Relaxed point defects in Mg30CdZnO32 (P4/mmm)

Each is one defect in a periodic cell, named by the atoms that it adds and removes. Nearby atoms may have rearranged, and its site needn't be the most stable one. Unless it was free, the lattice is the bulk crystal's, which may come from another functional.

Cd in place of one O atom (Cd3Mg60O63Zn2, charge +4), loosely relaxed in r2SCAN:
128
Lattice="-8.4554 -8.4554 0 8.4554 -8.4554 0 0 -8.4554 8.4581" pbc="T T T"
O 0.007 -14.729 0.04
O 2.066 -12.687 0.045
O -4.231 -10.59 0.002
O 0.007 -10.646 0.043
Mg 6.335 -10.584 0.016
O -6.338 -8.459 0.001
O -2.122 -8.467 0.002
O 2.118 -8.459 0.001
O 6.334 -8.452 0.002
Mg -2.12 -6.336 0.017
O -0.007 -6.328 0.028
Mg 2.103 -6.34 0.016
O 4.225 -6.33 0.002
O -2.119 -4.232 0.007
O 2.095 -4.232 0.002
O -0.008 -2.138 0.027
Mg 2.102 -2.124 0.015
O -2.049 -12.687 0.077
Mg -0.011 -4.232 0.059
O -0.008 -17.029 1.989
Mg 0.052 -15.164 2.007
Mg 0.047 -10.225 2.014
O -0.008 -8.353 1.99
O 2.078 -14.755 2.089
O -2.038 -14.693 2.085
O -4.419 -12.688 2.059
Mg -2.6 -12.68 2.056
Mg 2.428 -12.686 2.09
O 4.319 -12.687 2.07
O -2.048 -10.674 2.088
O -6.363 -10.569 2.122
O 2.079 -10.62 2.092
Mg 4.274 -10.557 2.104
O 6.337 -10.574 2.12
Mg -4.319 -10.543 2.103
Mg -6.294 -8.514 2.089
O -4.227 -8.469 2.093
Mg 6.297 -8.514 2.087
Mg -2.159 -8.409 2.088
Mg 2.16 -8.409 2.089
O 4.23 -8.449 2.093
Mg -4.18 -6.362 2.104
O 2.092 -6.352 2.122
Mg 4.137 -6.373 2.103
O -2.118 -6.346 2.12
Mg -0.012 -6.309 2.112
Mg -2.098 -4.232 2.117
O -0.012 -4.232 2.108
Mg 2.049 -4.233 2.116
Mg -0.012 -2.158 2.114
Cd -0.266 -12.707 2.417
O 0.02 -14.541 3.992
O 0.018 -10.831 3.999
O -2.008 -12.686 4.109
O -0.009 -19.131 4.226
Mg -4.225 -16.911 4.231
O -2.215 -16.877 4.199
O 2.217 -16.894 4.21
Mg -6.348 -14.782 4.223
O -4.225 -14.781 4.203
Mg -2.149 -14.766 4.204
Mg 2.167 -14.782 4.208
O 4.228 -14.803 4.218
Mg 6.33 -14.783 4.22
O -6.38 -12.688 4.227
O 2.07 -12.687 4.173
Zn 4.283 -12.687 4.247
O 6.35 -12.688 4.226
Mg -6.348 -10.594 4.224
O -4.226 -10.593 4.204
Mg -2.149 -10.607 4.207
Mg 2.168 -10.593 4.209
O 4.229 -10.571 4.219
Mg 6.33 -10.594 4.22
Mg -4.226 -8.463 4.231
O -2.217 -8.497 4.202
O 2.218 -8.481 4.212
O -0.009 -6.247 4.225
Mg -0.014 -4.234 4.209
Cd -0.001 -16.898 4.254
Zn -4.326 -12.687 4.269
Cd -0.001 -8.478 4.253
Mg 0.102 -12.685 4.71
O -0.006 -21.142 6.273
Mg -4.223 -19.017 6.337
O -2.107 -19.031 6.342
Mg -0.002 -19.026 6.307
O 2.105 -19.031 6.337
O -4.227 -16.912 6.348
O 4.229 -16.916 6.348
O -6.35 -14.797 6.336
Mg -4.227 -14.806 6.336
O -2.078 -14.78 6.306
O 2.077 -14.781 6.315
Mg 4.231 -14.812 6.337
O 6.347 -14.798 6.343
Mg -6.331 -12.686 6.296
Mg 6.328 -12.687 6.292
Mg -4.227 -10.567 6.337
O -2.079 -10.594 6.307
O 2.078 -10.592 6.315
Mg -0.003 -6.348 6.306
Mg -6.312 -16.916 6.357
Mg -2.144 -16.91 6.355
Mg 2.143 -16.912 6.358
Mg 6.311 -16.919 6.355
O -4.225 -12.686 6.366
Mg -2.148 -12.687 6.411
Mg 2.172 -12.687 6.425
O 4.234 -12.687 6.379
O -0.001 -16.901 6.463
Mg -0.004 -14.814 6.49
O -0.003 -12.688 6.519
Mg -0.004 -10.559 6.488
O -0.001 -8.472 6.462
Mg 0.024 -21.141 8.164
Mg -2.126 -19.023 8.435
Mg 2.141 -19.021 8.431
Mg -4.228 -16.916 8.441
Mg -0.004 -16.85 8.441
Mg 4.227 -16.914 8.442
Mg -6.314 -14.808 8.429
Mg 6.33 -14.805 8.435
Mg -4.182 -12.687 8.439
Mg 4.139 -12.688 8.423
Mg -0.004 -8.529 8.439
O 4.23 -19.035 8.452
O -4.226 -14.795 8.451

Cd in place of one O atom (Cd3Mg60O63Zn2, charge -2, atomic moments summing to 1.1 μB), relaxed in r2SCAN:
128
Lattice="-8.4554 -8.4554 0 8.4554 -8.4554 0 0 -8.4554 8.4581" pbc="T T T"
Mg -2.099 -14.82 0.025
Mg 2.093 -14.819 0.025
Mg -6.361 -10.559 0.024
Mg 6.356 -10.557 0.025
Mg -0.003 -8.46 0.027
O -0.003 -8.461 1.987
Cd -0.007 -16.917 2.127
O -2.234 -14.686 2.112
O 2.225 -14.689 2.112
Mg -0.005 -14.545 2.139
O -4.232 -12.688 2.06
Mg -2.155 -12.659 2.109
Mg 2.147 -12.661 2.108
O 4.224 -12.69 2.06
O -0.004 -12.604 2.078
O -6.23 -10.689 2.111
O 6.222 -10.69 2.112
Mg -4.202 -10.612 2.109
O -2.106 -10.564 2.112
Mg -0.003 -10.589 2.078
O 2.1 -10.564 2.113
Mg 4.196 -10.613 2.109
Mg -6.087 -8.463 2.144
O -4.146 -8.461 2.077
Mg -2.13 -8.46 2.078
Mg 2.125 -8.461 2.079
O 4.14 -8.461 2.079
Mg 6.08 -8.46 2.132
O -2.106 -6.358 2.112
O 2.099 -6.359 2.113
Mg -4.202 -6.311 2.108
Mg -0.003 -6.334 2.079
Mg 4.195 -6.31 2.108
Mg -2.154 -4.262 2.109
O -0.003 -4.319 2.079
Mg 2.148 -4.262 2.108
Mg -0.002 -2.378 2.138
Mg 2.092 -19.01 4.201
Mg -6.32 -14.779 4.231
O -4.26 -14.801 4.228
Mg -2.098 -14.821 4.2
Mg 2.09 -14.824 4.2
O 4.255 -14.799 4.227
Mg 6.315 -14.777 4.231
O -6.342 -12.719 4.227
Zn -4.232 -12.692 4.227
O -2.12 -12.658 4.228
O 2.113 -12.66 4.227
Zn 4.223 -12.694 4.226
O 6.336 -12.718 4.228
O -0.002 -10.669 4.222
O -4.2 -10.579 4.227
Mg -2.141 -10.599 4.231
Mg 2.137 -10.599 4.231
O 4.196 -10.577 4.228
Mg 6.358 -10.556 4.2
O -2.21 -8.46 4.221
Cd -0.002 -8.461 4.204
O 2.208 -8.461 4.223
O -0.002 -6.252 4.222
O -0.007 -19.325 4.291
O -2.407 -16.916 4.289
O 2.411 -16.917 4.292
O -0.007 -14.507 4.291
Mg -0.004 -12.617 4.259
Mg -4.156 -8.461 4.26
Mg 4.157 -8.461 4.258
Mg -0.004 -4.304 4.259
Cd 0.009 -16.916 4.505
Mg -0.003 -23.213 6.349
Mg -0.004 -19.082 6.348
O -2.123 -19.034 6.344
O 2.115 -19.036 6.344
Mg -6.3 -16.916 6.349
Mg -2.168 -16.916 6.348
Mg 2.165 -16.916 6.347
Mg 6.293 -16.916 6.349
O -6.343 -14.803 6.322
Mg -4.231 -14.795 6.337
O -2.123 -14.797 6.344
O 2.115 -14.796 6.344
Mg 4.225 -14.796 6.337
O 6.339 -14.802 6.322
Mg -0.004 -14.75 6.347
Mg -6.338 -12.688 6.337
Mg -2.123 -12.687 6.336
Mg 2.118 -12.688 6.337
Mg 6.332 -12.688 6.337
Mg -4.23 -10.581 6.336
O -2.116 -10.575 6.322
Mg -0.003 -10.62 6.348
O 2.112 -10.574 6.322
Mg 4.225 -10.582 6.336
O -0.003 -21.155 6.362
O -4.241 -16.916 6.362
O 4.237 -16.916 6.363
O -4.231 -12.689 6.38
O -0.003 -12.676 6.362
O 4.225 -12.689 6.379
O -0.001 -8.461 6.391
O -0.008 -16.917 6.594
Mg -0.005 -8.462 8.276
O -0.002 -23.136 8.363
O -2.125 -21.124 8.446
Mg -0.003 -21.117 8.423
O 2.118 -21.125 8.446
O -4.212 -19.038 8.445
Mg -2.119 -19.032 8.437
Mg 2.113 -19.033 8.437
O 4.205 -19.039 8.446
O -6.226 -16.917 8.365
Mg -4.205 -16.916 8.424
Mg 4.198 -16.916 8.422
O 6.215 -16.917 8.364
O -4.212 -14.795 8.445
Mg -2.119 -14.8 8.437
Mg 2.113 -14.799 8.437
O 4.205 -14.794 8.446
Mg -4.231 -12.688 8.445
O -2.125 -12.708 8.446
Mg -0.003 -12.715 8.423
O 2.118 -12.708 8.446
Mg 4.225 -12.689 8.445
O -0.002 -10.696 8.363
O -0.003 -19.044 8.456
O -2.132 -16.916 8.456
O 2.125 -16.916 8.456
O -0.003 -14.788 8.456

Cd in place of one O atom (Cd3Mg60O63Zn2, charge +3, atomic moments summing to 0.7 μB), loosely relaxed in r2SCAN:
128
Lattice="-8.4554 -8.4554 0 8.4554 -8.4554 0 0 -8.4554 8.4581" pbc="T T T"
O 0.004 -14.77 0.005
O -2.104 -12.687 0.024
O 2.103 -12.687 0.004
O 0.003 -10.605 0.005
Mg 6.334 -10.581 0.013
Mg -2.121 -6.338 0.013
O -0.007 -6.33 0.022
Mg 2.107 -6.342 0.012
O -2.123 -4.232 0.008
O 2.103 -4.232 0.006
O -0.007 -2.134 0.021
Mg 2.107 -2.122 0.011
Mg -0.01 -4.232 0.07
O -0.006 -17.01 1.986
Mg 0.042 -15.122 2.002
Mg -2.544 -12.683 2.03
Mg 0.039 -10.266 2.006
O -0.007 -8.372 1.986
O 2.093 -14.782 2.094
O -2.073 -14.736 2.089
O -4.387 -12.688 2.061
Mg 2.382 -12.686 2.068
O 4.294 -12.687 2.069
O -6.356 -10.569 2.12
O -2.078 -10.636 2.091
O 2.094 -10.593 2.095
Mg 4.264 -10.555 2.102
O 6.336 -10.572 2.119
Mg -4.297 -10.544 2.101
Mg -6.292 -8.504 2.086
O -4.227 -8.467 2.09
O 4.229 -8.452 2.09
Mg 6.294 -8.502 2.085
Mg -2.161 -8.42 2.085
Mg 2.162 -8.418 2.086
Mg -4.192 -6.365 2.102
O 2.099 -6.352 2.12
Mg 4.159 -6.374 2.101
O -2.12 -6.347 2.119
Mg -0.01 -6.315 2.11
Mg -2.11 -4.232 2.118
O -0.013 -4.233 2.116
Mg 2.063 -4.233 2.118
Mg -0.01 -2.152 2.11
Cd -0.203 -12.702 2.44
O 0.012 -14.579 4.083
O -2.007 -12.687 4.125
O 0.011 -10.793 4.088
O -0.007 -19.136 4.228
O -2.221 -16.886 4.204
Cd -0.001 -16.902 4.245
O 2.221 -16.9 4.211
Mg -6.341 -14.782 4.223
O -4.223 -14.786 4.206
Mg -2.141 -14.77 4.205
Mg 2.155 -14.782 4.211
O 4.224 -14.804 4.216
Mg 6.326 -14.782 4.221
O -6.372 -12.688 4.23
O 2.064 -12.687 4.192
Zn 4.271 -12.687 4.244
O 6.349 -12.688 4.228
Mg -6.341 -10.594 4.223
O -4.223 -10.589 4.207
Mg -2.142 -10.604 4.206
Mg 2.155 -10.592 4.211
O 4.225 -10.57 4.217
Mg 6.326 -10.594 4.221
Mg -4.227 -8.463 4.228
O -2.223 -8.488 4.205
Cd -0.001 -8.474 4.245
O 2.222 -8.475 4.212
Mg 4.228 -8.456 4.228
O -0.007 -6.241 4.227
Mg -0.011 -4.234 4.226
Zn -4.307 -12.687 4.26
Mg 0.09 -12.684 4.732
O -0.006 -21.142 6.306
O -2.112 -19.026 6.334
Mg -0.003 -19.027 6.32
O 2.109 -19.028 6.33
O -4.227 -16.912 6.345
O 4.228 -16.916 6.346
O -6.345 -14.801 6.33
Mg -4.227 -14.806 6.334
O -2.088 -14.781 6.314
O 2.087 -14.786 6.322
Mg 4.23 -14.811 6.335
O 6.344 -14.803 6.335
Mg -6.33 -12.687 6.308
Mg 6.324 -12.687 6.306
Mg -4.227 -10.567 6.334
O -2.088 -10.592 6.315
O 2.087 -10.588 6.323
Mg 4.229 -10.563 6.335
Mg -0.002 -6.347 6.32
Mg -6.313 -16.916 6.355
Mg -2.145 -16.91 6.353
Mg 2.142 -16.913 6.355
Mg 6.311 -16.919 6.353
O -4.218 -12.686 6.358
Mg -2.148 -12.687 6.408
Mg 2.17 -12.687 6.42
O 4.225 -12.687 6.371
O -0.002 -16.897 6.455
Mg -0.003 -14.817 6.465
O -0.004 -12.688 6.541
Mg -0.003 -10.557 6.463
O -0.002 -8.476 6.454
Mg 0.018 -21.141 8.232
Mg -2.125 -19.024 8.432
Mg 2.132 -19.023 8.429
O 4.229 -19.033 8.448
Mg -4.228 -16.915 8.439
Mg -0.004 -16.862 8.434
Mg 4.227 -16.915 8.44
Mg -6.322 -14.806 8.428
O -4.226 -14.796 8.448
Mg 6.331 -14.805 8.432
Mg -4.194 -12.687 8.432
Mg 4.159 -12.687 8.417
Mg -0.004 -8.515 8.433
O -4.233 -19.038 8.455
O -6.334 -16.916 8.454
O -2.126 -16.916 8.455
O 2.122 -16.913 8.454
O 6.33 -16.912 8.455
O 4.223 -14.791 8.455

Cd in place of one O atom (Cd3Mg60O63Zn2, charge +1, atomic moments summing to 0.6 μB), loosely relaxed in r2SCAN:
128
Lattice="-8.4554 -8.4554 0 8.4554 -8.4554 0 0 -8.4554 8.4581" pbc="T T T"
Cd 2.092 -12.684 0.012
O 4.27 -10.521 0.002
Mg 2.147 -10.271 0.034
O -4.241 -6.343 0
O -2.04 -4.229 0.005
Mg -3.945 -4.201 0.06
O 0.005 -16.915 1.987
O -0.002 -8.46 1.982
O -2.12 -14.794 2.113
Mg -0.001 -14.772 2.079
O 2.114 -14.807 2.111
O -4.238 -12.684 2.076
Mg -2.146 -12.686 2.127
O 0.001 -12.688 2.072
O -6.343 -10.573 2.113
Mg -4.232 -10.577 2.108
O -2.116 -10.578 2.11
Mg 0.009 -10.602 2.089
Mg 4.236 -10.558 2.122
O 6.354 -10.562 2.117
Mg -6.323 -8.488 2.115
O -4.233 -8.465 2.089
Mg -2.136 -8.463 2.098
Mg 6.321 -8.452 2.099
Mg 2.135 -8.415 2.129
O 4.229 -8.44 2.095
O -2.11 -6.354 2.109
Mg -4.224 -6.347 2.115
Mg -0.004 -6.33 2.085
O 2.11 -6.341 2.109
Mg 4.225 -6.335 2.108
O -0.002 -4.232 2.089
Mg 2.108 -4.231 2.091
Mg 0.002 -2.134 2.091
O 4.325 -12.686 2.176
O 2.114 -10.499 2.179
Mg -2.073 -4.23 2.15
Mg 2.199 -12.649 2.42
O -6.37 -12.691 4.135
O 0.004 -19.143 4.215
Mg -4.227 -16.909 4.229
O -2.236 -16.906 4.227
Cd -0.013 -16.912 4.222
O 2.227 -16.918 4.225
O -4.233 -14.798 4.222
Mg -2.139 -14.785 4.225
O 4.215 -14.819 4.229
Mg 6.314 -14.796 4.221
O 0.001 -14.68 4.223
Zn -4.21 -12.687 4.197
O -2.107 -12.687 4.226
O 6.35 -12.687 4.221
O -0.004 -10.699 4.229
Mg -6.327 -10.571 4.197
O -4.237 -10.573 4.227
Mg -2.138 -10.59 4.226
O 4.225 -10.555 4.24
Mg 6.319 -10.58 4.226
Mg -4.23 -8.463 4.227
O -2.24 -8.468 4.221
Cd -0.011 -8.468 4.219
O 2.23 -8.458 4.226
Mg 2.126 -6.362 4.183
O -0.006 -6.236 4.204
Mg -0.047 -4.235 4.184
Mg 2.128 -14.808 4.254
Mg -0.022 -12.689 4.255
O 2.094 -12.685 4.317
Zn 4.271 -12.688 4.266
Mg 2.131 -10.555 4.269
Mg -6.397 -12.727 6.042
O -0.109 -21.145 6.266
Mg -0.009 -19.057 6.349
O -2.124 -19.022 6.339
O 2.107 -19.024 6.34
Mg -2.141 -16.913 6.35
Mg 2.13 -16.888 6.334
Mg 6.312 -16.92 6.348
O -6.352 -14.873 6.272
Mg -4.241 -14.796 6.342
O -2.117 -14.798 6.34
O 2.108 -14.802 6.336
Mg 4.219 -14.804 6.34
O 6.321 -14.811 6.33
Mg 8.44 -14.789 6.342
Mg -2.096 -12.687 6.326
Mg 6.291 -12.69 6.291
O -2.115 -10.579 6.337
O 2.11 -10.576 6.341
Mg 4.225 -10.571 6.345
Mg 2.128 -8.502 6.321
Mg 4.222 -19.035 6.351
O -4.232 -16.916 6.365
O 4.217 -16.914 6.359
Mg -0.003 -14.778 6.36
O -4.24 -12.688 6.394
O -0.004 -12.69 6.363
Mg 2.11 -12.688 6.357
O 4.218 -12.687 6.368
Mg -0.005 -10.602 6.36
O 0 -16.912 6.459
O -0.006 -8.477 6.455
O -0.054 -23.291 8.446
Mg -0.316 -21.177 8.38
O -2.214 -21.145 8.445
O 0.007 -19.053 8.447
Mg -6.375 -15.101 8.411
Mg 6.294 -14.834 8.45
Mg -0.042 -8.501 8.45
O -4.232 -19.033 8.455
Mg -2.149 -19.007 8.453
O -6.329 -17.004 8.45
Mg -4.21 -16.945 8.455
O -2.133 -16.916 8.453
Mg -0.031 -16.884 8.451
Mg 4.256 -16.873 8.457
O 6.322 -16.914 8.453
O 2.132 -16.824 8.457
Mg -2.094 -14.824 8.454
O -0.004 -14.785 8.452
Mg 2.111 -14.782 8.453
O 4.22 -14.792 8.452
Mg 0.008 -12.687 8.456
O 2.11 -12.687 8.452
Mg 4.203 -12.686 8.452
O 0 -10.593 8.455
Mg 2.112 -10.593 8.455
Mg -2.082 -10.539 8.457

Cd in place of one O atom (Cd3Mg60O63Zn2, charge -1, atomic moments summing to 1.8 μB), loosely relaxed in r2SCAN:
128
Lattice="-8.4554 -8.4554 0 8.4554 -8.4554 0 0 -8.4554 8.4581" pbc="T T T"
Mg -2.106 -14.813 0.021
Mg 2.101 -14.812 0.021
Mg -6.354 -10.566 0.019
Mg 6.349 -10.564 0.022
Mg -0.003 -8.461 0.006
O -0.004 -8.461 1.975
Cd -0.008 -16.918 2.059
O -2.226 -14.694 2.117
O 2.22 -14.693 2.116
Mg -0.003 -14.534 2.138
O -4.231 -12.689 2.069
Mg -2.154 -12.66 2.109
Mg 2.147 -12.661 2.108
O 4.224 -12.689 2.069
O -0.004 -12.605 2.086
O -6.236 -10.683 2.115
O 6.229 -10.684 2.116
Mg -4.202 -10.612 2.109
O -2.109 -10.567 2.114
Mg -0.003 -10.585 2.081
O 2.103 -10.567 2.114
Mg 4.196 -10.612 2.109
Mg -6.075 -8.462 2.136
O -4.147 -8.462 2.086
Mg -2.127 -8.461 2.081
Mg 2.122 -8.461 2.081
O 4.141 -8.461 2.087
Mg 6.071 -8.461 2.139
O -2.109 -6.355 2.114
O 2.102 -6.355 2.114
Mg -4.203 -6.311 2.108
Mg -0.003 -6.336 2.081
Mg 4.196 -6.311 2.109
Mg -2.154 -4.261 2.109
O -0.004 -4.317 2.087
Mg 2.148 -4.262 2.109
Mg -0.002 -2.388 2.138
Mg -6.323 -14.78 4.231
O -4.253 -14.807 4.231
Mg -2.121 -14.798 4.209
Mg 2.114 -14.8 4.207
O 4.247 -14.808 4.231
Mg 6.317 -14.781 4.231
O -6.349 -12.71 4.23
Zn -4.233 -12.692 4.233
O -2.114 -12.667 4.232
O 2.107 -12.667 4.23
Zn 4.222 -12.694 4.231
O 6.341 -12.711 4.232
O -0.003 -10.681 4.221
Mg -6.341 -10.578 4.208
O -4.209 -10.573 4.231
Mg -2.14 -10.597 4.231
Mg 2.132 -10.597 4.231
O 4.202 -10.573 4.231
Mg 6.334 -10.58 4.208
O -2.223 -8.461 4.22
Cd -0.004 -8.461 4.18
O 2.217 -8.461 4.223
O -0.003 -6.241 4.221
O -0.003 -19.26 4.303
O -2.348 -16.916 4.303
O 2.34 -16.917 4.302
O -0.003 -14.573 4.304
Mg -0.003 -12.645 4.262
Mg -4.187 -8.462 4.262
Mg 4.18 -8.462 4.262
Mg -0.004 -4.277 4.262
Cd -0.006 -16.917 4.451
Mg -0.002 -23.211 6.336
O -2.118 -19.031 6.344
O 2.113 -19.031 6.344
Mg -6.297 -16.916 6.336
Mg 6.292 -16.916 6.337
O -6.343 -14.8 6.324
Mg -4.231 -14.794 6.342
O -2.118 -14.8 6.344
O 2.114 -14.799 6.344
Mg 4.227 -14.795 6.342
O 6.338 -14.802 6.324
Mg -6.337 -12.689 6.342
Mg -2.124 -12.686 6.342
Mg 2.119 -12.687 6.341
Mg 6.331 -12.69 6.342
Mg -4.229 -10.582 6.342
O -2.117 -10.575 6.324
Mg -0.003 -10.621 6.336
O 2.112 -10.576 6.324
Mg 4.224 -10.583 6.341
O -0.002 -21.151 6.361
Mg -0.002 -19.083 6.365
O -4.237 -16.916 6.361
Mg -2.17 -16.916 6.366
Mg 2.164 -16.916 6.365
O 4.232 -16.916 6.361
Mg -0.002 -14.748 6.366
O -4.23 -12.688 6.379
O -0.002 -12.681 6.361
O 4.226 -12.689 6.379
O -0.002 -8.461 6.353
O -0.001 -16.916 6.538
Mg -0.001 -8.462 8.215
O -0.003 -23.163 8.371
O -2.121 -21.127 8.449
Mg -0.003 -21.123 8.426
O 2.115 -21.126 8.448
O -4.213 -19.035 8.447
Mg -2.119 -19.032 8.443
Mg 2.114 -19.032 8.443
O 4.207 -19.034 8.448
O -6.25 -16.917 8.371
Mg -4.209 -16.916 8.426
Mg 4.203 -16.916 8.426
O 6.245 -16.917 8.373
O -4.213 -14.797 8.448
Mg -2.119 -14.799 8.443
Mg 2.114 -14.799 8.443
O 4.208 -14.798 8.448
Mg -4.231 -12.688 8.449
O -2.121 -12.705 8.448
Mg -0.003 -12.71 8.426
O 2.116 -12.706 8.448
Mg 4.226 -12.689 8.449
O -0.002 -10.669 8.371
O -0.003 -19.042 8.452
O -2.129 -16.915 8.451
O 2.123 -16.915 8.453
O -0.002 -14.79 8.453

Zn in place of one O atom (Cd2Mg60O63Zn3, charge +2), loosely relaxed in r2SCAN:
128
Lattice="-8.4554 -8.4554 0 8.4554 -8.4554 0 0 -8.4554 8.4581" pbc="T T T"
Mg -2.118 -14.765 0.009
O 0.021 -14.759 0.007
Mg 2.173 -14.738 0.007
O -2.114 -12.684 0.001
O 2.126 -12.672 0.006
Mg 4.234 -12.678 0.008
Mg -6.308 -10.575 0.008
O -4.227 -10.571 0
O 4.243 -10.553 0.019
O -6.303 -8.435 0.007
O 4.233 -6.354 0.01
O -4.216 -6.331 0.006
O -2.096 -4.215 0.02
O 2.104 -4.224 0.009
O 6.428 -8.448 0.132
O 0.009 -2.032 0.13
Zn -0.651 -17.567 1.524
O -0.006 -8.462 1.953
O -2.138 -14.761 2.144
O 2.095 -14.817 2.116
Mg -0.003 -14.651 2.11
O -4.225 -12.681 2.082
Mg -2.125 -12.654 2.116
O -0.004 -12.657 2.089
Mg 2.119 -12.664 2.116
O 4.242 -12.67 2.087
O -6.304 -10.595 2.144
Mg -4.198 -10.581 2.116
O -2.111 -10.568 2.112
Mg -0.007 -10.586 2.073
O 2.097 -10.569 2.113
Mg 4.174 -10.578 2.12
O 6.407 -10.504 2.132
Mg -6.195 -8.46 2.111
O -4.201 -8.459 2.089
Mg -2.13 -8.464 2.073
Mg 2.088 -8.46 2.08
O 4.098 -8.445 2.096
O -2.113 -6.36 2.113
Mg -0.003 -6.369 2.079
O 2.103 -6.354 2.111
Mg -4.207 -6.338 2.116
Mg 4.153 -6.274 2.112
O 0.011 -4.359 2.097
Mg -2.121 -4.282 2.12
Mg 2.182 -4.305 2.111
Mg 5.932 -8.235 2.304
Mg 0.223 -2.527 2.305
Cd -0.008 -16.919 3.998
O 2.236 -16.92 4.216
Mg -6.329 -14.786 4.232
O -4.236 -14.806 4.226
Mg 2.137 -14.775 4.234
O 4.229 -14.812 4.226
Mg 6.316 -14.792 4.222
O -0.007 -14.677 4.217
O -6.349 -12.693 4.225
O -2.101 -12.667 4.243
Mg 0.002 -12.671 4.236
O 2.101 -12.683 4.225
Zn 4.223 -12.689 4.245
O 6.359 -12.687 4.222
O -0.002 -10.69 4.223
O -4.211 -10.558 4.242
Mg -2.128 -10.584 4.225
Mg 2.12 -10.596 4.223
O 4.224 -10.554 4.221
Mg -4.214 -8.455 4.236
O -2.233 -8.459 4.223
Cd -0.009 -8.467 4.162
O 2.214 -8.459 4.237
O -0.002 -6.242 4.236
Mg -0.002 -21.197 4.303
O 0.027 -19.191 4.257
Mg -4.285 -16.915 4.303
O -2.279 -16.886 4.257
Mg -2.138 -14.728 4.28
Zn -4.219 -12.676 4.259
Mg -6.271 -10.595 4.28
Mg 6.317 -10.594 4.252
Mg -0.002 -23.186 6.304
O -2.118 -19.03 6.328
Mg 0.003 -19.029 6.342
O 2.13 -19.027 6.344
Mg -6.274 -16.914 6.305
Mg -2.116 -16.91 6.341
Mg 2.108 -16.911 6.334
O -6.344 -14.801 6.349
O -2.115 -14.783 6.344
Mg 0.001 -14.805 6.334
O 2.115 -14.797 6.33
Mg 4.226 -14.796 6.345
Mg 2.117 -12.686 6.344
Mg 0.005 -10.587 6.319
Mg -2.13 -8.453 6.318
Mg -2.123 -21.135 6.352
O 0.004 -21.142 6.366
Mg -4.223 -19.036 6.352
Mg 4.233 -19.02 6.354
O -4.23 -16.909 6.367
O -0.005 -16.918 6.36
O 4.251 -16.911 6.383
Mg -4.219 -14.782 6.354
O 6.352 -14.813 6.357
Mg -6.325 -12.676 6.354
O -4.215 -12.674 6.394
Mg -2.107 -12.68 6.354
O 0.003 -12.662 6.381
O 4.228 -12.686 6.382
O 2.1 -10.561 6.356
O -2.092 -10.549 6.371
O 0.002 -8.455 6.358
Mg -8.228 -16.683 8.164
Mg 0.002 -21.109 8.444
Mg -2.111 -19.024 8.443
O -0.002 -19.037 8.431
Mg 2.105 -19.021 8.448
Mg -4.196 -16.91 8.445
O -2.125 -16.915 8.43
Mg -0.008 -16.921 8.404
O 2.107 -16.914 8.43
Mg 4.165 -16.909 8.448
Mg -2.11 -14.808 8.448
O -0.002 -14.805 8.43
Mg 2.101 -14.812 8.433
Mg 0.004 -12.747 8.448
Mg -2.155 -10.613 8.436
Mg -4.221 -21.134 8.452
